Relaxed surfaces of Cs2Ge2SiO7 (Cc)

Miller indices refer to the conventional cell with roughly a = 8.3 Å, b = 13.0 Å, c = 8.3 Å, beta = 110.7°. A slab's termination, or an adsorbate's site, needn't be the most stable one. Unless it was free, the lattice is the bulk crystal's, which may come from another functional.

A (010) slab (12 Cs, 12 Ge, 42 O and 6 Si atoms), relaxed in r2SCAN+rVV10 with the first 28 atoms held:
72
Lattice="8.2356 0 0 2.885 7.7376 0 0 0 34.917" pbc="T T F"
Cs 4.654 2.214 13.752
Cs 2.333 5.674 13.778
Cs 8.772 2.214 14.69
Cs 6.451 5.674 14.665
O 6.242 3.053 16.038
O 8.932 4.799 16.186
O 2.099 0.104 16.428
O 4.699 0.324 16.448
O 10.438 7.584 16.381
O 3.163 2.486 16.522
O 3.835 5.297 16.464
Si 3.322 0.95 17.17
Ge 3.667 6.93 17.206
Ge 6.14 0.048 17.416
Ge 3.465 3.917 17.501
Ge 6.342 3.062 17.711
Si 8.882 4.818 17.747
O 8.723 6.354 18.395
O 6.511 1.428 18.453
O 4.878 3.715 18.536
O 7.66 3.972 18.489
O 2.023 4.193 18.469
O 3.372 0.93 18.731
O 3.567 6.922 18.879
Cs 6.097 6.082 20.227
Cs 0.89 1.805 20.252
Cs 5.008 1.805 21.139
Cs 10.214 6.082 21.165
Cs 5.048 1.767 8.388
Cs 10.245 6.157 8.385
O 7.75 6.917 9.575
O 7.423 0.921 9.738
O 8.997 3.748 9.902
O 3.539 3.971 9.931
O 2.397 1.429 9.96
O 6.133 4.165 9.983
O 4.595 6.349 10.033
Ge 2.211 3.052 10.705
Si 4.764 4.819 10.682
Ge 7.584 3.918 10.939
Ge 2.022 0.05 10.991
Si 7.431 0.95 11.3
Ge 7.789 6.926 11.252
O 7.289 2.49 11.931
O 0.586 0.321 11.976
O 7.94 5.293 11.991
O 6.314 7.588 12.04
O 6.214 0.103 12.055
O 4.797 4.801 12.244
O 2.124 3.045 12.38
O 7.684 6.913 22.537
O 7.472 0.932 22.673
O 2.38 1.424 22.926
O 8.99 3.719 22.877
O 3.539 3.971 22.862
O 6.147 4.189 22.941
O 4.614 6.359 22.986
Si 4.756 4.819 23.617
Ge 2.228 3.057 23.665
Ge 7.583 3.919 23.926
Ge 2.024 0.05 23.978
Si 7.439 0.951 24.235
Ge 7.771 6.921 24.212
O 0.573 0.296 24.934
O 7.271 2.48 24.884
O 6.214 0.102 24.986
O 7.957 5.298 24.957
O 6.322 7.617 25.015
O 4.748 4.789 25.179
O 2.19 3.049 25.342
Cs 4.685 2.288 26.532
Cs 2.372 5.635 26.529
